Relaxed structures from a DFT study of an O vacancy holding one H in amorphous In-Sn-Zn oxide (In:Sn:Zn = 3:1:2)

They can include metastable forms and reference structures, such as a clean host or a free molecule. Learned potentials proposed many of the starting structures, and made any amorphous part.

A periodic cell (HIn30O84Sn10Zn20, charge +1), relaxed in r2SCAN:
145
Lattice="12.2777 0 0 0 12.2777 0 0 0 12.2777" pbc="T T T"
In 11.777 10.239 0.074
Zn 2.436 6.016 0.189
O 4.427 6.364 0.181
O 10.704 2.604 0.28
O 4.197 12.204 0.267
O 8.889 4.536 0.426
Zn 5.437 4.743 0.429
O 7.913 1.488 0.495
O 4.324 9.326 0.536
O 2.264 4.191 0.578
O 1.599 10.595 0.849
O 11.111 12.148 0.812
O 4.721 3.067 0.997
Zn 5.413 7.725 1.018
O 1.624 7.459 1.213
O 9.663 7.033 1.341
Zn 7.597 12.011 1.27
O 6.899 8.842 1.391
O 11.871 5.001 1.492
Sn 11.811 7.075 1.466
O 2.434 1.167 1.654
In 8.983 8.963 1.666
In 9.164 2.548 1.809
O 11.52 9.078 1.876
In 0.288 1.473 2.065
O 6.408 5.043 2.098
In 8.452 5.664 2.256
O 8.813 10.93 2.349
Zn 4.163 0.536 2.373
In 2.889 3.399 2.391
Zn 5.943 2.967 2.495
O 6.061 12.094 2.464
In 5.514 10.02 2.589
Zn 10.577 11.725 2.722
Zn 2.763 7.372 2.857
In 1.828 10.552 2.948
O 10.511 1.455 3.118
O 4.689 7.949 3.106
O 0.378 11.982 3.146
O 9.62 4.161 3.219
O 3.354 5.44 3.183
O 7.529 2.35 3.261
O 0.96 3.047 3.371
O 3.767 11.122 3.405
O 4.321 2.327 3.499
Zn 5.421 5.928 3.513
O 11.834 6.74 3.475
In 11.657 4.614 3.594
O 9.363 8.44 3.8
O 1.634 8.674 3.877
Zn 6.814 0.632 4.136
In 11.507 8.727 4.105
O 7.691 5.909 4.262
O 6.599 9.777 4.39
O 10.804 10.714 4.54
Zn 7.886 3.871 4.58
In 8.642 10.294 4.67
Zn 3.069 5.752 5.073
Zn 0.064 11.818 5.094
O 8.345 12.258 5.074
In 9.868 1.35 5.206
In 5.416 8.41 5.277
O 6.012 3.934 5.422
O 5.04 6.397 5.442
In 8.764 7.214 5.437
O 1.657 10.861 5.419
In 3.615 11.735 5.497
O 5.455 0.629 5.56
In 4.449 2.565 5.608
O 12.264 4.512 5.558
In 1.156 2.794 5.67
O 2.684 1.33 5.93
O 11.906 1.25 5.9
O 3.822 9.568 5.949
O 8.567 2.747 5.96
O 2.946 4.082 6.01
Sn 1.863 8.901 6.012
O 2.035 6.883 6.2
O 12.156 8.622 6.152
Zn 0.077 6.268 6.479
O 8.812 9.104 6.462
O 10.421 6.702 6.552
Sn 6.118 5.314 6.845
O 7.643 6.566 7.23
O 5.69 8.551 7.375
Zn 5.839 0.574 7.512
O 9.746 0.869 7.491
In 10.581 9.004 7.576
O 4.217 11.721 7.693
O 4.593 2.221 7.832
O 10.061 4.001 7.81
In 11.743 0.527 7.979
Sn 8.593 2.589 7.964
O 1.353 2.943 7.983
In 2.499 4.816 7.973
O 2.312 9.195 8.098
Sn 4.25 9.77 8.095
In 2.797 1.26 8.248
O 7.025 3.979 8.173
O 4.598 5.365 8.195
O 1.383 12.144 8.238
Zn 8.85 11.658 8.34
O 0.634 5.699 8.414
In 9.611 6.019 8.351
O 11.384 10.731 8.351
O 7.406 0.786 8.564
In 7.195 8.363 8.776
In 11.826 3.83 8.886
O 10.911 7.626 9.124
O 8.58 9.911 9.067
In 5.31 3.408 9.37
In 1.024 10.423 9.357
O 11.541 1.848 9.595
O 5.533 9.809 9.622
H 5.652 7.471 9.879
O 8.498 2.77 10.034
O 3.263 4.212 10.03
O 8.325 6.904 9.954
Zn 0.452 7.056 10.01
O 10.143 4.933 10.232
In 4.409 6.286 10.263
O 5.808 1.744 10.534
O 9.479 0.091 10.556
O 2.891 1.484 10.6
In 8.091 4.771 10.738
O 2.452 7.041 10.709
O 2.89 10.709 10.663
Sn 7.677 1.093 10.788
O 0.332 4.212 10.822
O 6.027 4.773 10.844
Zn 9.996 7.699 10.883
O 0.531 8.995 10.878
Zn 8.704 10.527 10.913
O 0.311 11.743 10.949
Sn 1.933 3.153 11.223
Sn 11.191 0.989 11.366
In 5.072 10.705 11.393
O 7.081 11.471 11.583
O 11.545 6.67 11.743
In 2.42 8.905 11.913
O 9.812 9.367 11.927
Zn 4.7 1.684 12.02
Sn 10.961 4.593 12.035
Sn 2.174 12.27 11.993
O 0.783 1.673 12.166

A periodic cell (HIn30O84Sn10Zn20, charge +1), relaxed in HSE06:
145
Lattice="12.2777 0 0 0 12.2777 0 0 0 12.2777" pbc="T T T"
In 11.771 10.242 0.072
Zn 2.454 6.022 0.189
O 4.446 6.355 0.168
O 10.681 2.609 0.261
O 4.19 12.204 0.255
O 8.892 4.561 0.408
Zn 5.459 4.737 0.426
O 7.929 1.485 0.508
O 4.301 9.327 0.504
O 2.279 4.19 0.578
O 1.596 10.602 0.847
O 11.123 12.147 0.817
O 4.733 3.067 1.003
Zn 5.391 7.756 1.002
O 1.615 7.457 1.199
Zn 7.583 12.001 1.264
O 9.656 7.034 1.367
Sn 11.803 7.075 1.447
O 6.885 8.866 1.398
O 11.873 5.009 1.467
O 2.441 1.16 1.64
In 8.971 8.954 1.663
In 9.182 2.525 1.821
O 11.52 9.066 1.852
In 0.309 1.455 2.076
O 6.416 5.064 2.111
In 8.471 5.64 2.265
O 8.81 10.913 2.336
Zn 4.169 0.534 2.37
In 2.893 3.403 2.389
Zn 5.942 2.989 2.515
O 6.063 12.081 2.479
In 5.536 10.018 2.626
Zn 10.571 11.721 2.716
Zn 2.733 7.382 2.861
In 1.848 10.567 2.931
O 10.519 1.44 3.129
O 4.677 7.963 3.107
O 9.66 4.141 3.177
O 3.336 5.45 3.2
O 0.408 11.983 3.152
O 7.534 2.359 3.265
O 0.969 3.039 3.353
O 11.849 6.74 3.447
O 3.774 11.124 3.415
O 4.311 2.346 3.505
Zn 5.373 5.957 3.478
In 11.678 4.615 3.562
O 9.373 8.436 3.803
O 1.624 8.713 3.864
In 11.514 8.724 4.075
Zn 6.823 0.638 4.15
O 7.766 5.875 4.278
O 6.62 9.741 4.407
O 10.812 10.707 4.506
Zn 7.889 3.861 4.6
In 8.661 10.278 4.668
Zn 3.088 5.746 5.11
Zn 0.069 11.805 5.088
O 8.363 12.238 5.064
In 9.873 1.334 5.214
In 5.411 8.409 5.296
O 5.068 6.398 5.437
In 8.796 7.205 5.441
O 1.673 10.874 5.445
O 6.004 3.924 5.45
O 12.27 4.493 5.519
In 3.614 11.739 5.503
O 5.441 0.642 5.563
In 4.437 2.57 5.612
In 1.143 2.783 5.676
O 11.897 1.231 5.917
O 2.68 1.337 5.931
O 3.821 9.563 5.948
O 8.593 2.736 5.969
O 2.933 4.076 6.037
Sn 1.855 8.921 6.001
O 12.154 8.654 6.115
O 2.016 6.918 6.157
Zn 0.099 6.233 6.471
O 8.857 9.096 6.457
O 10.442 6.691 6.561
Sn 6.123 5.311 6.849
O 7.64 6.563 7.216
O 5.693 8.573 7.38
Zn 5.814 0.592 7.522
O 9.736 0.864 7.507
In 10.62 8.993 7.555
O 4.209 11.713 7.685
O 10.058 3.999 7.834
O 4.563 2.226 7.853
In 11.723 0.512 7.998
Sn 8.595 2.588 7.968
O 1.335 2.925 7.983
In 2.508 4.757 8.011
O 2.309 9.218 8.087
Sn 4.24 9.771 8.088
In 2.779 1.26 8.241
O 7.023 3.967 8.157
O 4.601 5.354 8.196
In 9.623 6.021 8.349
O 11.403 10.713 8.346
Zn 8.793 11.662 8.323
O 1.366 12.163 8.269
O 0.655 5.665 8.41
O 7.393 0.812 8.561
In 7.187 8.357 8.775
In 11.82 3.815 8.9
O 10.921 7.627 9.109
O 8.524 9.929 9.07
In 5.329 3.409 9.368
In 1.028 10.436 9.367
O 11.53 1.837 9.604
O 5.48 9.791 9.632
O 8.329 6.902 9.925
H 5.645 7.468 9.872
O 8.484 2.778 10.027
O 3.26 4.198 10.039
Zn 0.458 7.05 10.009
O 10.145 4.938 10.232
In 4.414 6.279 10.264
O 9.471 0.112 10.585
O 2.875 1.494 10.628
O 5.826 1.774 10.552
In 8.1 4.776 10.732
O 2.465 7.046 10.706
O 2.865 10.726 10.673
Sn 7.682 1.112 10.806
O 0.322 4.192 10.829
O 6.042 4.779 10.831
Zn 10.002 7.713 10.865
O 0.532 9.005 10.879
Zn 8.695 10.544 10.911
O 0.302 11.749 10.963
Sn 1.922 3.151 11.243
Sn 11.191 0.992 11.379
In 5.056 10.711 11.389
O 7.06 11.493 11.572
O 11.53 6.669 11.739
In 2.408 8.911 11.905
O 9.803 9.373 11.923
Zn 4.678 1.69 12.009
Sn 10.948 4.591 12.032
Sn 2.166 12.27 11.998
O 0.773 1.674 12.184

A periodic cell (HIn30O84Sn10Zn20, charge -1), relaxed in r2SCAN:
145
Lattice="12.2777 0 0 0 12.2777 0 0 0 12.2777" pbc="T T T"
Zn 2.439 6.019 0.116
H 7.163 6.783 0.139
In 11.836 10.251 0.096
O 10.62 2.608 0.242
O 4.373 6.498 0.17
O 4.169 12.174 0.168
Zn 5.272 4.814 0.389
O 7.894 1.495 0.548
O 2.227 4.201 0.533
O 8.822 4.495 0.561
O 4.386 9.33 0.555
Zn 5.655 7.758 0.788
O 1.698 10.584 0.827
O 11.15 12.149 0.799
O 4.683 3.078 0.966
O 1.614 7.452 1.201
Zn 7.588 12.001 1.287
O 9.661 7.041 1.39
O 6.939 9.023 1.407
O 11.781 4.972 1.467
Sn 11.813 7.055 1.454
O 2.432 1.127 1.703
In 9.021 8.991 1.673
In 9.123 2.591 1.827
O 11.511 9.081 1.88
In 0.246 1.513 2.12
O 6.321 5.015 2.093
In 8.386 5.686 2.275
Zn 4.193 0.56 2.442
In 2.899 3.446 2.361
O 8.834 10.958 2.387
Zn 5.93 3.025 2.482
O 6.051 12.082 2.479
In 5.472 9.99 2.63
Zn 10.572 11.747 2.73
Zn 2.791 7.405 2.803
In 1.846 10.564 2.974
O 10.507 1.49 3.124
O 3.326 5.455 3.148
O 0.348 11.966 3.116
O 4.684 7.973 3.163
O 7.495 2.343 3.283
O 9.572 4.182 3.29
O 0.981 3.077 3.359
O 3.767 11.15 3.435
O 4.308 2.341 3.489
Zn 5.399 6.016 3.468
O 11.827 6.729 3.467
In 11.619 4.618 3.59
O 9.362 8.461 3.845
O 1.594 8.673 3.847
In 11.517 8.73 4.091
Zn 6.808 0.628 4.154
O 7.63 5.95 4.237
O 6.591 9.77 4.44
Zn 7.873 3.866 4.592
O 10.776 10.711 4.569
In 8.618 10.308 4.698
Zn 3.064 5.745 5.045
O 8.361 0.01 5.106
Zn 0.04 11.798 5.084
In 9.871 1.399 5.248
In 5.367 8.421 5.348
O 6.01 3.909 5.39
O 5.012 6.386 5.428
In 8.759 7.192 5.433
O 1.628 10.858 5.391
O 5.463 0.589 5.596
In 4.473 2.523 5.617
In 1.197 2.787 5.634
O 12.224 4.472 5.554
In 3.628 11.658 5.601
O 2.717 1.295 5.939
O 11.936 1.252 5.851
O 3.757 9.538 5.889
O 8.642 2.845 6.011
O 2.962 4.063 5.978
Sn 1.851 8.882 6.004
O 12.124 8.619 6.133
O 1.982 6.848 6.151
Zn 0.033 6.247 6.473
O 8.723 9.079 6.547
O 10.386 6.708 6.595
Sn 6.097 5.299 6.809
O 7.614 6.553 7.157
O 5.565 8.546 7.449
O 9.845 0.999 7.52
Zn 5.845 0.518 7.575
In 10.596 9.048 7.591
O 4.257 11.619 7.771
In 11.849 0.564 7.942
O 4.634 2.209 7.862
O 1.341 2.899 7.883
O 10.07 4.09 7.946
In 2.522 4.836 7.946
Sn 8.592 2.67 8.035
O 2.223 9.156 8.041
O 6.998 3.982 8.127
O 4.595 5.354 8.17
In 2.848 1.286 8.287
O 11.478 10.773 8.298
O 1.47 12.144 8.256
O 0.637 5.666 8.369
In 9.513 6.067 8.412
Zn 8.973 11.829 8.416
In 7.342 8.674 8.479
Sn 4.174 9.706 8.465
O 7.436 0.82 8.567
In 11.894 3.8 8.781
O 8.812 10.06 9.031
O 10.985 7.645 9.108
In 1.061 10.417 9.35
In 5.311 3.516 9.381
O 11.72 1.831 9.616
O 5.849 9.849 9.645
O 8.274 7.284 9.787
O 3.126 4.077 9.91
O 8.627 2.78 10.047
Zn 0.452 7.044 10.002
In 4.491 6.733 10.105
O 3.185 10.301 10.33
O 9.763 5.266 10.425
O 9.534 0.128 10.572
O 5.843 1.852 10.552
O 2.829 1.475 10.68
O 2.333 6.996 10.687
Sn 7.722 1.209 10.821
O 0.154 4.227 10.784
O 5.901 4.949 10.793
Zn 10.061 7.807 10.827
O 0.552 9.057 10.909
Zn 8.724 10.575 10.911
O 0.475 11.79 10.993
Sn 1.818 3.193 11.171
In 7.843 5.587 11.171
Sn 11.212 1.02 11.371
In 5.191 10.664 11.413
O 7.14 11.545 11.596
O 11.534 6.701 11.746
In 2.493 8.852 11.877
O 9.839 9.418 11.936
Zn 4.655 1.693 11.966
Sn 10.796 4.606 12.013
Sn 2.141 0.114 12.153
O 0.737 1.764 12.262

A periodic cell (HIn30O84Sn10Zn20, charge -1), relaxed in HSE06:
145
Lattice="12.2777 0 0 0 12.2777 0 0 0 12.2777" pbc="T T T"
O 0.72 1.761 0.006
Zn 2.447 6.017 0.111
In 11.829 10.252 0.095
O 4.155 12.17 0.139
O 10.603 2.61 0.214
O 4.378 6.473 0.174
H 7.212 6.804 0.176
Zn 5.302 4.802 0.379
O 2.222 4.195 0.538
O 4.331 9.341 0.545
O 7.917 1.492 0.553
O 8.828 4.497 0.57
O 1.688 10.592 0.821
O 11.147 12.139 0.788
Zn 5.534 7.773 0.93
O 4.683 3.073 0.969
O 1.599 7.443 1.191
Zn 7.584 12.002 1.286
O 11.769 4.98 1.445
O 9.655 7.045 1.419
Sn 11.802 7.056 1.438
O 6.901 9.042 1.406
O 2.436 1.123 1.689
In 8.985 8.978 1.665
In 9.139 2.59 1.825
O 11.513 9.067 1.858
In 0.263 1.503 2.132
O 6.331 5.026 2.107
In 8.405 5.666 2.288
Zn 4.191 0.575 2.448
In 2.905 3.459 2.359
O 8.828 10.935 2.373
Zn 5.93 3.04 2.491
O 6.053 12.091 2.491
In 5.494 10.017 2.673
Zn 10.565 11.742 2.713
Zn 2.766 7.404 2.803
In 1.863 10.573 2.955
O 10.518 1.478 3.119
O 4.697 7.963 3.1
O 0.372 11.964 3.105
O 3.315 5.458 3.176
O 7.502 2.355 3.281
O 0.99 3.072 3.345
O 9.606 4.164 3.273
O 11.835 6.728 3.443
O 3.771 11.16 3.43
O 4.298 2.361 3.493
Zn 5.371 6.001 3.471
In 11.636 4.623 3.563
O 1.584 8.703 3.822
O 9.365 8.453 3.853
In 11.519 8.726 4.062
Zn 6.819 0.645 4.168
O 7.691 5.92 4.257
O 6.612 9.736 4.451
O 10.783 10.706 4.527
Zn 7.886 3.859 4.604
In 8.639 10.293 4.696
Zn 3.075 5.741 5.087
Zn 0.043 11.788 5.064
O 8.384 12.271 5.081
In 9.881 1.386 5.247
O 5.998 3.907 5.4
O 5.036 6.398 5.432
In 8.78 7.186 5.447
In 5.377 8.421 5.371
O 1.637 10.869 5.398
O 12.231 4.458 5.518
O 5.45 0.6 5.595
In 4.462 2.525 5.623
In 1.188 2.78 5.636
In 3.625 11.652 5.605
O 3.747 9.522 5.794
O 11.932 1.235 5.859
O 2.716 1.3 5.938
O 8.669 2.832 6.015
O 2.95 4.055 6.002
Sn 1.847 8.9 5.983
O 1.955 6.882 6.108
O 12.12 8.653 6.1
Zn 0.047 6.218 6.469
O 8.755 9.074 6.548
O 10.396 6.7 6.612
Sn 6.104 5.286 6.814
O 7.605 6.545 7.147
O 5.578 8.631 7.444
O 9.846 0.99 7.521
Zn 5.821 0.528 7.582
In 10.619 9.034 7.578
O 4.247 11.602 7.751
O 4.61 2.208 7.883
O 1.323 2.882 7.875
In 11.836 0.545 7.952
Sn 8.6 2.66 8.033
O 10.073 4.09 7.971
In 2.537 4.78 7.986
O 2.25 9.193 8.008
O 7.003 3.957 8.105
O 4.602 5.314 8.156
In 2.828 1.296 8.275
O 11.499 10.752 8.289
O 1.46 12.161 8.281
O 0.662 5.628 8.361
In 9.514 6.067 8.421
Zn 8.939 11.84 8.42
In 7.332 8.693 8.501
Sn 4.176 9.722 8.499
O 7.425 0.836 8.553
In 11.894 3.78 8.787
O 8.794 10.072 9.032
O 10.996 7.64 9.096
In 1.073 10.421 9.348
In 5.335 3.527 9.381
O 11.715 1.814 9.617
O 5.845 9.887 9.659
O 8.28 7.297 9.761
O 3.11 4.036 9.923
O 8.648 2.749 10.028
Zn 0.456 7.026 10.003
In 4.525 6.795 10.128
O 3.174 10.289 10.317
O 9.732 5.277 10.44
O 9.531 0.135 10.588
O 5.865 1.883 10.568
O 2.802 1.479 10.707
O 2.325 7.005 10.695
Sn 7.73 1.221 10.835
O 0.138 4.206 10.786
O 5.937 4.949 10.79
Zn 10.077 7.827 10.812
O 0.541 9.079 10.905
Zn 8.72 10.589 10.914
O 0.48 11.797 11.001
Sn 1.8 3.185 11.194
In 7.84 5.652 11.203
Sn 11.211 1.019 11.376
In 5.19 10.648 11.44
O 7.128 11.562 11.597
O 11.516 6.697 11.743
Zn 4.635 1.695 11.945
In 2.467 8.853 11.865
O 9.827 9.419 11.94
Sn 10.776 4.603 12.007
Sn 2.131 0.114 12.158

A periodic cell (HIn30O84Sn10Zn20, charge +1), relaxed in r2SCAN:
145
Lattice="12.2777 0 0 0 12.2777 0 0 0 12.2777" pbc="T T T"
O 0.759 1.714 0.032
Zn 2.456 6.006 0.063
O 4.416 6.439 0.057
In 11.828 10.243 0.1
O 4.218 12.066 0.077
O 10.63 2.609 0.235
Zn 5.398 4.804 0.335
O 8.859 4.562 0.373
O 7.882 1.436 0.472
O 2.292 4.206 0.582
O 4.185 9.318 0.68
O 1.665 10.602 0.805
O 11.058 12.094 0.754
O 4.752 3.097 0.948
Zn 5.402 7.761 0.995
O 1.616 7.42 1.155
O 9.646 7.058 1.317
O 6.843 9.014 1.333
Zn 7.521 11.975 1.259
Sn 11.822 7.073 1.438
O 11.853 4.993 1.477
In 8.931 8.981 1.63
O 2.544 1.139 1.687
In 9.121 2.545 1.777
O 11.566 9.076 1.862
O 6.362 5.129 2.055
In 0.33 1.54 2.158
In 8.422 5.677 2.205
O 8.802 10.951 2.332
In 2.961 3.493 2.413
Zn 4.217 0.543 2.52
Zn 5.935 3.107 2.485
O 6.041 12.028 2.516
Zn 10.57 11.758 2.677
Zn 2.796 7.359 2.778
In 5.464 9.919 2.78
O 4.703 7.882 2.94
In 1.877 10.528 2.943
O 10.533 1.495 3.076
O 0.413 11.974 3.071
O 7.492 2.385 3.243
O 9.582 4.178 3.179
O 3.371 5.458 3.223
O 1.026 3.104 3.384
O 11.8 6.747 3.447
O 4.36 2.362 3.523
O 3.777 11.12 3.521
In 11.624 4.632 3.576
Zn 5.502 6.15 3.566
O 9.335 8.473 3.753
O 1.652 8.646 3.844
In 11.472 8.745 4.047
Zn 6.774 0.683 4.156
O 7.642 5.95 4.241
O 6.627 9.62 4.508
O 10.808 10.752 4.473
Zn 7.826 3.927 4.558
In 8.64 10.355 4.615
O 8.356 0.042 5.01
Zn 0.074 11.834 5.034
Zn 3.104 5.812 5.101
In 9.855 1.424 5.18
O 5.943 4.031 5.41
In 8.685 7.302 5.404
O 1.647 10.841 5.372
O 12.224 4.521 5.53
O 4.974 6.612 5.514
O 5.444 0.597 5.627
In 3.595 11.686 5.638
In 4.463 2.559 5.66
In 1.194 2.853 5.677
O 11.914 1.29 5.796
O 2.693 1.346 5.949
O 8.515 2.805 5.924
In 5.69 8.556 5.96
Sn 1.812 8.873 5.979
O 2.983 4.137 6.084
O 12.076 8.589 6.078
O 3.796 9.478 6.145
O 1.965 6.862 6.218
Zn 0.022 6.283 6.419
O 8.834 9.187 6.405
O 10.3 6.688 6.525
Sn 6.012 5.406 6.834
O 7.165 7.057 7.074
O 9.757 1.008 7.465
In 10.557 9.086 7.534
Zn 5.798 0.48 7.605
O 10.096 4.013 7.786
O 5.89 9.565 7.807
O 4.093 11.733 7.832
In 11.778 0.701 7.885
O 4.634 2.246 7.878
Sn 8.562 2.674 7.926
O 1.288 2.93 7.928
In 2.464 4.882 8.027
O 1.913 9.293 8.011
O 7.055 4.164 8.141
O 1.347 12.198 8.238
In 2.808 1.294 8.303
O 4.589 5.489 8.292
O 11.224 10.912 8.271
O 0.549 5.702 8.4
In 9.831 6.041 8.403
Sn 3.906 9.741 8.351
Zn 9.012 11.737 8.406
O 7.413 0.783 8.588
H 4.048 7.924 8.647
In 11.835 3.809 8.916
In 7.279 8.465 8.912
O 11.001 7.744 9.099
O 8.721 9.949 9.095
In 0.788 10.498 9.295
In 5.253 3.563 9.39
O 11.598 1.841 9.639
O 8.431 6.873 9.818
O 3.168 4.085 9.941
O 8.479 2.823 9.983
Zn 0.5 7.107 9.961
O 10.177 4.912 10.214
In 4.587 6.777 10.202
O 3.426 10.19 10.293
O 9.488 0.146 10.538
O 5.886 8.467 10.52
O 5.844 1.967 10.605
O 2.437 7.036 10.636
Sn 7.653 1.136 10.736
O 2.823 1.434 10.65
In 8.085 4.817 10.669
O 6.026 5.036 10.75
O 0.332 4.2 10.855
Zn 10.046 7.751 10.861
O 0.554 9.073 10.866
Zn 8.771 10.586 10.94
O 0.47 11.789 10.992
Sn 1.934 3.145 11.248
Sn 11.211 0.998 11.392
In 5.253 10.348 11.494
O 7.058 11.456 11.472
O 11.544 6.686 11.713
In 2.443 8.873 11.86
O 9.843 9.381 11.93
Sn 10.944 4.593 12.029
Zn 4.784 1.576 12.091
Sn 2.199 0.099 12.16

A periodic cell (HIn30O84Sn10Zn20, charge +1), relaxed in HSE06:
145
Lattice="12.2777 0 0 0 12.2777 0 0 0 12.2777" pbc="T T T"
O 4.435 6.433 0.041
O 4.196 12.066 0.036
O 0.745 1.713 0.059
Zn 2.476 6.013 0.067
In 11.828 10.239 0.099
O 10.609 2.612 0.218
Zn 5.42 4.801 0.331
O 8.867 4.59 0.355
O 7.897 1.434 0.478
O 2.303 4.205 0.586
O 4.181 9.321 0.636
O 11.052 12.078 0.74
O 1.666 10.605 0.805
O 4.758 3.097 0.952
Zn 5.385 7.782 0.99
O 1.611 7.416 1.145
O 9.645 7.059 1.348
Zn 7.508 11.969 1.257
Sn 11.819 7.072 1.425
O 6.842 9.012 1.362
O 11.852 5 1.46
In 8.926 8.973 1.633
O 2.55 1.125 1.679
In 9.136 2.529 1.787
O 11.566 9.062 1.842
O 6.374 5.144 2.064
In 0.355 1.535 2.177
In 8.436 5.662 2.215
O 8.795 10.935 2.323
In 2.966 3.517 2.42
Zn 4.214 0.552 2.544
Zn 5.934 3.116 2.491
O 6.036 12.027 2.527
Zn 10.559 11.759 2.663
Zn 2.774 7.376 2.783
In 5.488 9.922 2.803
O 4.689 7.904 2.934
In 1.894 10.547 2.933
O 10.544 1.487 3.08
O 9.611 4.166 3.144
O 0.433 11.977 3.066
O 7.497 2.396 3.244
O 3.364 5.472 3.24
O 1.039 3.103 3.374
O 11.813 6.746 3.427
O 4.346 2.384 3.53
O 3.785 11.117 3.529
In 11.635 4.637 3.552
Zn 5.476 6.16 3.553
O 9.34 8.47 3.764
O 1.641 8.685 3.831
In 11.473 8.744 4.023
Zn 6.783 0.684 4.168
O 7.69 5.931 4.256
O 10.809 10.749 4.438
O 6.635 9.611 4.527
Zn 7.822 3.92 4.577
In 8.654 10.34 4.618
O 8.375 0.027 4.994
Zn 0.071 11.823 5.02
Zn 3.11 5.813 5.136
In 9.858 1.412 5.187
O 5.931 4.028 5.438
In 8.708 7.293 5.414
O 1.661 10.859 5.378
O 12.221 4.497 5.5
O 4.986 6.607 5.515
O 5.431 0.617 5.629
In 3.595 11.691 5.644
In 4.449 2.568 5.668
In 1.179 2.842 5.689
O 11.903 1.27 5.815
O 8.545 2.802 5.933
O 2.689 1.355 5.95
In 5.679 8.55 5.959
O 12.068 8.646 6.048
Sn 1.797 8.897 5.966
O 2.964 4.136 6.109
O 3.788 9.473 6.14
O 1.929 6.9 6.167
Zn 0.039 6.248 6.411
O 8.865 9.175 6.404
O 10.324 6.683 6.533
Sn 6.011 5.407 6.844
O 7.164 7.048 7.064
O 9.746 1.006 7.48
In 10.585 9.085 7.52
Zn 5.777 0.502 7.615
O 10.098 4.012 7.812
O 5.873 9.533 7.8
O 4.085 11.723 7.82
In 11.757 0.682 7.903
O 4.603 2.25 7.897
Sn 8.566 2.677 7.93
O 1.277 2.914 7.936
O 1.907 9.314 7.996
O 7.043 4.144 8.124
In 2.472 4.821 8.066
In 2.794 1.287 8.302
O 4.589 5.478 8.298
Sn 3.897 9.728 8.333
O 11.235 10.896 8.284
O 1.331 12.213 8.262
O 0.573 5.669 8.402
In 9.862 6.043 8.407
Zn 8.974 11.745 8.416
O 7.402 0.804 8.595
H 4.035 7.911 8.629
In 11.832 3.791 8.932
In 7.28 8.462 8.903
O 11.019 7.748 9.085
O 8.691 9.958 9.102
In 0.796 10.505 9.301
In 5.266 3.563 9.393
O 11.586 1.827 9.648
O 8.445 6.869 9.786
O 8.463 2.834 9.976
O 3.169 4.064 9.961
Zn 0.512 7.1 9.957
O 10.187 4.916 10.217
In 4.592 6.79 10.201
O 3.436 10.173 10.264
O 5.888 8.467 10.5
O 9.477 0.161 10.554
O 5.855 1.979 10.614
O 2.448 7.045 10.638
Sn 7.658 1.151 10.748
O 2.795 1.443 10.673
In 8.098 4.827 10.663
O 6.046 5.035 10.74
Zn 10.059 7.766 10.846
O 0.323 4.176 10.865
O 0.561 9.09 10.867
Zn 8.761 10.595 10.944
O 0.477 11.795 11.004
Sn 1.925 3.142 11.271
Sn 11.209 0.998 11.404
In 5.237 10.36 11.465
O 7.039 11.468 11.469
O 11.534 6.684 11.715
In 2.439 8.878 11.849
O 9.836 9.382 11.93
Sn 10.933 4.591 12.03
Zn 4.759 1.582 12.072
Sn 2.187 0.1 12.169
